Relaxed crystal structures

Mg2CrB6 (P6/mmm), relaxed in r2SCAN:
{"group": "P6/mmm", "cell": {"a": 3.026, "c": 10.203}, "sites": [["Cr", "1a", 0, 0, 0], ["Mg", "2e", 0, 0, 0.3306], ["B", "4h", "1/3", "2/3", 0.1509], ["B", "2d", "1/3", "2/3", 0.5]]}

Ta2CrB6 (P6/mmm), relaxed in PBEsol:
{"group": "P6/mmm", "cell": {"a": 5.27, "c": 3.22}, "sites": [["Cr", "1a", 0, 0, 0], ["Ta", "2c", "1/3", "2/3", 0], ["B", "6k", 0.3285, 0, 0.5]]}

CaCr2B6 (Immm), relaxed in r2SCAN:
{"group": "Immm", "cell": {"a": 3.057, "b": 6.596, "c": 8.272}, "sites": [["Ca", "2a", 0, 0, 0], ["Cr", "4j", 0.5, 0, 0.3438], ["B", "4h", 0, 0.1375, 0.5], ["B", "8l", 0, 0.2353, 0.3026]]}

MoCrB2 (I-4m2), relaxed in r2SCAN:
{"group": "I-4m2", "cell": {"a": 3.046, "c": 16.295}, "sites": [["Mo", "4f", 0, 0.5, 0.0545], ["B", "4f", 0, 0.5, 0.8985], ["Cr", "4e", 0, 0, 0.3016], ["B", "4e", 0, 0, 0.1639]]}

ThCrB4 (Pbam), relaxed in r2SCAN:
{"group": "Pbam", "cell": {"a": 6.061, "b": 11.749, "c": 3.621}, "sites": [["Th", "4g", 0.1245, 0.1506, 0], ["Cr", "4g", 0.1287, 0.4135, 0], ["B", "4h", 0.2783, 0.3174, 0.5], ["B", "4h", 0.3575, 0.4669, 0.5], ["B", "4h", 0.3896, 0.0445, 0.5], ["B", "4h", 0.4753, 0.1872, 0.5]]}
